Relaxed structures: amorphous Zn73Hf19In8 oxide

A learned potential made each cell by melting and quenching, and DFT then relaxed it at 0 K.

A cell of the glass, with its volume free (Hf8In4O54Zn32), relaxed in r2SCAN+rVV10:
98
Lattice="10.6693 0 0 0 10.6693 0 0 0 10.6693" pbc="T T T"
O 1.784 3.916 0.004
O 9.676 9.446 0.218
O 5.565 7.594 0.252
O 1.215 0.975 0.381
Zn 10.184 1.964 0.506
O 5.036 4.484 0.535
Zn 3.27 5.036 0.632
Zn 8.038 10.543 0.56
Zn 5.403 2.649 0.738
O 9.839 3.995 0.669
O 2.545 6.859 0.723
O 8.556 6.859 0.826
O 3.685 9.705 1.054
Zn 8.119 4.851 1.205
Zn 6.836 7.623 1.644
O 9.035 1.161 1.791
In 10.097 8.25 1.812
Zn 2.11 10.618 1.794
In 0.697 4.437 1.978
O 6.936 9.649 1.991
Zn 5.121 10.41 2.019
O 5.55 1.603 2.416
Zn 7.469 1.979 2.559
O 2.631 4.909 2.583
O 0.305 6.488 2.673
Zn 2.249 6.908 2.664
O 7.693 3.93 2.783
O 0.663 9.731 2.892
Zn 10.095 0.633 3.326
O 0.373 2.794 3.278
O 2.855 0.495 3.513
O 6.365 7.356 3.528
O 8.96 8.284 3.528
O 2.994 8.271 3.704
Hf 7.232 9.205 4.041
Zn 4.69 1.43 4.249
Zn 3.43 4.307 4.151
Zn 4.626 7.385 4.236
O 8.246 0.377 4.32
Zn 1.78 1.915 4.358
Zn 6.942 4.441 4.374
Zn 10.101 7.037 4.487
O 5.39 10.081 4.54
Zn 10.196 3.56 4.777
Hf 1.967 9.641 4.753
O 3.394 2.703 5.06
O 6.126 2.75 5.098
O 3.888 5.826 5.088
O 0.435 0.654 5.227
O 9.909 5.404 5.423
O 0.326 8.509 5.527
Zn 9.582 9.868 5.612
O 7.855 8.784 6.006
O 3.067 0.141 6.143
In 7.495 1.468 6.055
O 6.995 5.189 6.133
O 9.124 2.803 6.218
O 5.253 7.715 6.315
O 0.959 3.3 6.354
Zn 7.088 7.086 6.447
O 2.849 8.396 6.467
Hf 4.678 9.658 6.46
Zn 5.677 3.74 6.82
Zn 0.588 5.133 6.829
Zn 8.648 4.569 6.877
O 5.976 0.406 7.01
Zn 2.875 3.026 6.955
Hf 3.683 6.429 7.026
O 8.973 0.383 7.133
Hf 0.022 1.599 7.29
O 4.063 4.447 7.491
O 1.758 6.289 7.638
In 0.973 8.249 7.604
O 0.591 10.397 7.946
O 6.74 2.587 8.01
Zn 8.541 9.443 8.088
O 2.006 1.859 8.235
Zn 2.633 10.646 8.187
O 9.81 5.149 8.383
O 7.179 7.077 8.447
O 9.745 7.959 8.434
O 4.536 9.803 8.643
O 4.354 6.913 8.89
Hf 5.911 0.917 9.003
O 9.909 2.34 9.101
Zn 6.021 8.441 9.178
Zn 8.03 3.03 9.427
O 2.001 8.938 9.404
O 7.203 9.989 9.422
Hf 8.752 6.543 9.46
Zn 0.218 4.051 9.579
O 7.531 4.864 9.948
Zn 5.682 5.717 9.889
Zn 0.493 10.137 9.941
O 4.355 1.668 9.993
Zn 2.517 2.167 10.122
Hf 3.564 8.196 10.419
O 7.067 1.712 10.589

A cell of the glass, with its volume free (Hf8In4O54Zn32), relaxed in r2SCAN+rVV10:
98
Lattice="10.7492 0 0 0 10.7492 0 0 0 10.7492" pbc="T T T"
O 1.439 5.444 0.087
Hf 1.906 9.16 0.12
O 9.107 1.286 0.233
O 4.139 5.165 0.433
O 7.102 4.017 0.666
O 3.38 7.711 0.691
Zn 4.753 0.551 0.849
Zn 5.235 3.495 0.798
O 3.071 10.459 0.88
O 6.436 7.124 0.975
O 10.369 3.461 1.193
Zn 8.428 2.779 1.299
O 9.337 6.115 1.442
O 0.771 8.462 1.55
Zn 9.348 0.022 1.685
O 0.457 0.824 1.861
In 2.593 5.899 1.861
Zn 7.463 5.449 1.994
O 4.938 2.073 2.051
O 5.445 9.874 2.179
Zn 1.152 2.623 2.273
O 2.714 3.728 2.293
Zn 3.75 8.877 2.327
O 8.876 9.038 2.286
Hf 10.184 7.5 2.546
In 6.882 8.454 2.534
O 7.999 1.22 2.714
Zn 10.21 4.638 2.786
O 8.414 3.934 3.231
O 0.829 6.028 3.214
Zn 6.235 0.616 3.312
O 3.767 6.933 3.323
Zn 1.224 10.726 3.374
O 7.007 6.609 3.59
Hf 3.951 2.803 3.716
O 2.547 9.424 3.788
Hf 9.119 2.198 4.048
O 0.158 3.111 3.987
O 5.433 4.069 4.108
Zn 5.205 5.976 4.211
O 2.356 1.448 4.297
O 10.178 0.344 4.385
O 7.073 9.658 4.377
O 9.593 7.659 4.571
O 5.037 1.27 4.656
Zn 8.973 9.567 4.767
Zn 3.59 0.009 4.88
Zn 3.007 7.822 4.929
Zn 1.402 5.331 4.988
O 2.768 3.989 5.224
Zn 8.047 6.427 5.212
Zn 1.365 2.645 5.51
Zn 6.471 3.508 5.645
O 8.214 2.393 5.807
O 4.116 9.174 5.951
O 4.845 6.318 6.101
O 1.754 6.985 6.081
Zn 10.537 7.121 6.149
In 6.152 9.144 6.128
O 10.495 5.091 6.162
Zn 10.714 0.425 6.269
O 7.718 4.914 6.424
Zn 3.883 4.706 6.689
O 7.433 7.665 6.762
O 9.103 10.13 6.764
O 0.058 2.311 6.926
Zn 7.897 0.881 7.024
O 5.144 3.233 7.037
O 1.493 10.383 7.079
Hf 9.371 3.846 7.163
O 6.193 0.029 7.434
Zn 6.285 6.117 7.351
In 3.394 9.437 7.858
O 10.373 7.594 7.997
Zn 1.621 6.651 8.055
Zn 8.632 8.523 8.058
O 2.733 5.098 8.245
O 3.632 0.695 8.268
Zn 0.354 9.33 8.321
Zn 1.739 1.152 8.441
Hf 5.293 1.801 8.423
O 7.488 2.349 8.472
O 9.337 4.51 9.033
O 2.106 8.28 8.999
O 4.906 8.348 8.986
O 6.143 5.659 9.166
Zn 6.228 9.616 9.34
Zn 7.42 4.231 9.489
O 8.104 9.565 9.529
Zn 7.932 0.764 9.682
O 1.452 2.601 9.666
O 4.396 2.949 9.814
O 0.773 10.53 9.787
Hf 2.706 4.116 9.93
O 5.954 0.661 10.122
Hf 5.059 6.838 10.412
Zn 0.244 1.551 10.731
Zn 10.308 4.961 10.661

A cell of the glass, with its volume free (Hf9In2O53Zn32), relaxed in r2SCAN+rVV10:
96
Lattice="10.6479 0 0 0 10.6479 0 0 0 10.6479" pbc="T T T"
O 9.17 0.062 0.327
Zn 0.44 4.7 0.446
O 7.708 2.553 0.5
O 0.551 9.189 0.547
Zn 2.903 2.769 0.574
O 4.763 2.221 0.658
O 8.387 7.672 0.708
Zn 1.674 7.604 0.833
O 6.605 10.339 0.941
O 1.501 1.352 1.28
O 5.285 7.808 1.439
Zn 6.069 3.503 1.455
O 6.857 5.24 1.488
O 1.987 4.039 1.657
O 3.34 9.959 1.667
Hf 8.108 1.06 1.801
In 5 0.583 2.008
Zn 8.622 5.915 1.988
Hf 7.116 8.549 2.031
O 10.085 4.748 2.179
Zn 10.101 9.157 2.166
Zn 0.376 2.951 2.389
O 2.502 7.045 2.48
Zn 3.144 5.134 2.785
O 6.504 1.8 2.858
O 9.48 1.897 2.893
O 8.407 9.885 2.878
Hf 2.174 0.431 3.022
O 4.781 4.08 3.063
Hf 4.127 8.158 3.076
O 10.35 7.442 3.232
O 7.499 7.046 3.353
O 5.697 9.504 3.416
Zn 6.184 5.546 3.461
Zn 0.328 5.553 3.629
O 0.502 10.114 3.562
O 3.822 1.476 3.708
O 1.154 1.984 4.043
Zn 1.216 8.262 4.037
O 2.891 9.355 4.22
O 4.656 6.669 4.273
Zn 10.024 0.854 4.384
Hf 5.665 2.7 4.516
Zn 8.9 7.357 4.64
O 6.998 4.111 4.66
O 2.032 5.128 4.688
In 2.512 3.015 5.08
Zn 6.589 9.809 5.086
O 9.794 5.722 5.311
O 6.629 1.13 5.642
Zn 4.019 5.603 5.695
O 4.325 3.582 5.83
O 8.323 8.787 5.779
Zn 8.238 4.712 6.02
Zn 0.842 6.241 6.075
O 1.021 8.296 6.099
Zn 2.423 9.577 6.131
O 9.76 0.56 6.245
O 5.693 8.768 6.538
Zn 10.026 9.246 6.734
O 3.408 0.334 6.755
O 7.206 6.142 6.86
O 1.592 2.79 6.968
Hf 7.915 1.099 7.209
Zn 10.459 2.307 7.187
O 8.636 3.171 7.183
Hf 7.331 8.033 7.502
O 3.829 5.764 7.631
Zn 4.766 9.957 7.629
O 1.119 5.653 7.817
Zn 2.505 4.255 7.992
Zn 5.724 5.589 8.035
Zn 2.655 1.456 8.089
O 7.518 10.033 8.193
O 9.417 8.088 8.325
O 9.494 1.449 8.724
O 6.734 1.853 8.691
Zn 2.402 6.733 8.816
Zn 10.208 6.336 8.861
O 1.579 0.288 9.176
O 3.253 2.962 9.218
O 6.312 7.331 9.177
O 6.433 4.345 9.319
Zn 5.2 2.851 9.426
Hf 8.408 3.27 9.425
O 4.69 10.141 9.509
O 8.91 5.191 9.639
Zn 6.553 0.17 9.741
O 3.049 8.01 9.988
Zn 4.953 8.219 10.206
Zn 9.51 8.802 10.165
Hf 0.143 1.018 10.336
O 0.928 6.315 10.296
Zn 2.787 9.942 10.33
O 10.432 3.01 10.405
Zn 7.213 6.005 10.363

A cell of the glass, with its volume free (Hf8In4O54Zn32), relaxed in r2SCAN+rVV10:
98
Lattice="10.5903 0 0 0 10.5903 0 0 0 10.5903" pbc="T T T"
Zn 4.201 0.491 0.092
O 8.523 6.062 0.072
O 0.857 4.115 0.208
Zn 9.554 4.355 0.208
O 4.984 4.715 0.16
Zn 6.648 5.63 0.23
O 2.244 6.607 0.352
Zn 9.959 10.364 0.402
O 10.441 8.481 0.538
Zn 4.131 6.577 0.645
O 0.579 1.259 1.078
Zn 6.912 10.562 1.069
Zn 4.772 3.119 1.304
O 8.524 3.087 1.389
O 5.461 1.152 1.462
Zn 1.827 5.032 1.607
O 6.899 8.399 1.62
Zn 8.391 7.04 1.726
Zn 3.246 9.29 1.914
O 8.583 0.039 1.999
O 3.098 3.716 2.217
O 6.905 5.749 2.347
Zn 0.351 7.754 2.322
Zn 2.058 2.078 2.4
O 4.175 7.547 2.376
Hf 9.729 1.678 2.635
O 3.031 0.494 2.895
O 1.781 8.71 3.057
O 5.559 3.24 3.194
O 1.221 6.011 3.159
O 9.242 7.817 3.216
Zn 4.987 1.239 3.269
O 0.584 3.029 3.274
Hf 5.955 7.315 3.332
In 7.518 3.915 3.387
Zn 8.146 9.504 3.594
O 0.06 0.348 3.894
Zn 4.035 4.171 3.925
O 8.426 2.113 4.062
O 6.1 9.176 4.099
O 9.325 4.809 4.162
In 2.805 7.172 4.152
O 4.585 6.009 4.494
Hf 1.897 10.266 4.491
Hf 0.695 4.541 4.568
Zn 9.043 6.621 4.686
O 7.087 6.704 5.04
O 4.768 1.047 5.071
O 3.451 8.99 5.111
O 2.597 3.764 5.17
O 8.384 9.362 5.511
O 7.051 3.691 5.746
O 0.759 9.028 5.746
Zn 9.923 10.447 5.722
O 1.731 6.238 5.785
Hf 5.17 9.813 5.825
Zn 8.779 2.686 5.897
O 1.898 0.953 6.049
Zn 6.062 5.362 5.975
Zn 5.861 2.246 6.103
O 0.185 3.711 6.423
O 9.512 6.71 6.595
In 7.711 7.913 6.786
Hf 2.2 2.753 6.877
O 6.511 0.466 6.967
O 9.298 1.171 6.961
Zn 3.317 5.771 6.961
Hf 0.867 7.613 7.144
O 5.698 8.236 7.053
O 4.186 2.444 7.356
O 5.067 5.187 7.568
Zn 9.765 4.943 7.675
O 3.905 10.214 7.727
Zn 1.978 10.533 7.842
O 2.751 7.325 8.028
Zn 8.035 0.037 8.1
O 2.597 4.301 8.282
Zn 5.317 0.903 8.437
O 1.332 1.731 8.534
O 0.82 9.144 8.518
Zn 10.019 1.967 8.562
O 0.166 6.347 8.715
In 4.392 8.444 8.732
O 8.192 8.614 8.749
Hf 4.591 3.74 8.918
O 9.1 3.652 8.969
O 6.191 2.578 9.206
Zn 1.654 5.422 9.505
Zn 9.527 7.515 9.651
O 8.819 0.792 9.764
O 5.906 10.182 9.878
O 5.49 7.158 9.975
Zn 7.795 2.454 10.193
Zn 1.613 8.374 10.161
Zn 6.871 8.48 10.206
O 3.587 2.306 10.274
Zn 1.622 2.348 10.356
O 3.242 9.391 10.573

A cell of the glass, with its volume free (Hf9In4O57Zn33), relaxed in r2SCAN+rVV10:
103
Lattice="10.8729 0 0 0 10.8729 0 0 0 10.8729" pbc="T T T"
Zn 6.886 9.484 0.068
Zn 6.026 5.772 0.243
O 10.188 6.529 0.153
O 3.111 10.507 0.26
Zn 9.656 0.292 0.366
Zn 4.703 0.695 0.391
O 4.267 2.662 0.519
O 1.154 3.103 0.494
Hf 2.834 4.261 0.459
Hf 3.45 7.479 0.494
O 7.145 7.378 0.558
O 1.957 6.042 0.667
Zn 8.886 3.499 0.95
O 6.928 4.109 0.939
Zn 9.033 7.736 1.004
O 8.697 9.613 1.032
O 6.306 0.138 1.125
O 0.508 10.562 1.05
O 9.427 1.769 1.614
Zn 0.303 5.873 1.719
O 4.79 6.532 1.678
O 2.729 8.465 2.025
Hf 2.158 10.432 2.08
Zn 0.347 2.464 2.295
O 10.186 4.294 2.401
O 2.934 4.186 2.454
Zn 3.65 2.317 2.607
In 6.544 7.151 2.609
O 1.904 1.494 2.843
Zn 6.163 3.815 2.799
O 8.81 6.862 2.841
Zn 8.421 9.864 2.849
Zn 5.851 10.621 2.956
O 4.025 0.161 3.068
Zn 8.919 1.608 3.499
O 0.978 6.67 3.522
O 6.657 8.928 3.529
Zn 1.907 4.981 3.789
In 8.708 4.982 3.848
O 6.521 5.455 3.801
O 4.998 2.73 3.926
O 7.804 3.131 3.887
Zn 2.498 7.941 3.895
O 7.495 0.34 4.112
O 1.662 9.802 4.121
Zn 10.209 7.467 4.156
O 9.462 9.218 4.379
O 10.548 1.476 4.468
Zn 2.866 0.438 4.582
Zn 6.59 1.883 4.866
Zn 10.848 10.477 4.93
O 3.97 7.491 4.979
Zn 5.296 6.098 5.222
O 1.51 4.148 5.404
In 7.556 9.169 5.447
O 9.672 5.931 5.509
Zn 0.771 2.394 5.673
Zn 4.047 2.899 5.681
O 6.86 7.123 5.98
O 2.624 1.584 6.061
O 4.621 4.647 6.387
Zn 4.625 8.615 6.356
O 5.762 1.964 6.576
O 5.989 9.936 6.588
In 0.387 5.142 6.822
O 0.131 10.535 6.868
Hf 8.36 6.484 7.107
O 8.83 8.521 7.086
O 8.376 0.897 7.186
O 8.078 4.253 7.18
Zn 1.908 0.171 7.306
Zn 6.229 3.751 7.29
O 3.179 9.593 7.449
O 10.83 3.127 7.556
O 2.059 6.091 7.556
Zn 2.534 7.868 7.838
O 4.586 7.104 7.87
Hf 6.441 0.493 7.968
Hf 9.476 10.143 8.139
Hf 8.822 2.615 8.185
Hf 3.793 5.258 8.213
O 10.175 6.274 8.238
O 4.963 3.616 8.781
O 7.409 6.257 8.91
Zn 3.608 2.16 9.02
O 1.881 1.065 9.075
Zn 6.057 7.584 9.074
O 7.51 10.009 9.09
O 4.811 0.636 9.154
O 7.173 2.143 9.189
O 2.345 3.839 9.162
Zn 3.849 9.789 9.322
O 9.996 1.127 9.372
Hf 0.643 2.619 9.509
O 10.574 9.254 9.493
Zn 0.346 7.405 9.604
Zn 9.054 5.563 9.791
O 2.178 8.19 9.779
O 9.551 3.673 9.911
O 4.184 5.637 10.232
Zn 1.301 10.176 10.156
O 4.985 8.568 10.319
Zn 6.011 3.032 10.421

A cell of the glass, with its volume free (Hf8In4O55Zn33), relaxed in r2SCAN+rVV10:
100
Lattice="10.7534 0 0 0 10.7534 0 0 0 10.7534" pbc="T T T"
Zn 0.766 1.793 0.025
Zn 1.89 5.12 0.49
Hf 9.325 7.56 0.508
Zn 8.521 0.174 0.599
O 5.9 3.124 0.644
Zn 3.34 8.062 0.634
Hf 3.969 2.492 0.729
O 0.664 3.655 0.701
O 5.375 6.27 0.755
O 10.382 0.527 0.987
O 9.543 5.544 1.026
In 7.22 5.336 1.073
Zn 6.057 8.356 1.142
O 2.012 9.467 1.268
O 2.243 1.598 1.531
O 7.662 7.449 1.648
O 6.97 10.29 1.569
O 2.574 6.437 1.658
O 4.391 8.9 2.063
O 4.689 1.111 2.209
Zn 4.313 5.636 2.308
Zn 1.262 7.798 2.33
O 10.159 8.594 2.291
Zn 1.213 3.074 2.497
O 4.164 3.734 2.546
Hf 3.1 10.666 2.541
Zn 6.029 2.783 2.594
Zn 10.448 10.6 2.779
O 7.303 4.32 2.853
O 10.153 3.18 3.244
Zn 9.846 5.069 3.239
Zn 8.445 8.279 3.325
Zn 6.173 10.721 3.325
O 5.493 6.549 3.636
O 1.476 0.157 3.858
Zn 8.543 2.389 3.861
O 8.724 6.479 4.019
O 6.71 1.758 4.112
O 2.142 7.991 4.077
O 2.026 3.178 4.243
In 4.21 8.092 4.174
O 9.565 0.716 4.285
O 4.29 10.204 4.285
Zn 3.919 3.188 4.447
O 7.229 9.297 4.443
Hf 7.005 5.457 4.521
Zn 0.509 1.825 4.702
Zn 0.98 9.272 4.797
O 0.056 5.352 5.102
O 8.006 3.782 5.376
O 5.372 4.442 5.374
O 10.042 8.902 5.49
Zn 1.614 4.41 5.732
Zn 10.038 6.965 5.728
In 8.524 10.419 5.828
O 4.488 2.02 5.928
Zn 6.727 8.073 5.931
Zn 4.196 0.181 6.035
Hf 6.386 2.677 6.154
O 4.776 7.614 6.181
Zn 9.708 4.119 6.267
O 0.392 2.81 6.369
O 7.534 6.329 6.377
Zn 4.533 5.648 6.692
O 7.551 1.243 6.82
O 2.795 4.955 7.15
O 7.326 9.236 7.308
O 9.971 0.212 7.464
O 0.219 7.415 7.472
O 3.855 10.039 7.606
Zn 10.721 9.289 7.656
Zn 0.351 1.734 7.904
O 6.518 3.664 7.949
O 9.414 4.792 8.051
In 4.893 8.375 8.233
Hf 7.523 5.508 8.265
O 5.554 6.243 8.361
Zn 8.562 1.099 8.485
Zn 2.411 3.762 8.598
Zn 2.891 0.182 8.994
Hf 1.416 7.197 8.996
O 1.438 9.47 9.029
O 1.89 1.908 9.056
Zn 7.754 8.835 9.083
O 1.022 5.236 9.387
O 9.925 2.38 9.463
O 3.374 7.393 9.528
O 8.239 6.924 9.588
Zn 6.74 2.802 9.706
Zn 4.536 5.679 9.889
O 7.397 1.007 9.95
Hf 9.967 4.306 10.003
O 5.933 8.963 9.955
O 7.888 4.39 10.1
O 4.212 0.934 10.236
O 9.229 9.36 10.242
O 3.436 4.132 10.295
Zn 5.829 0.051 10.714
O 0.538 7.516 10.725
Zn 0.518 9.766 10.73
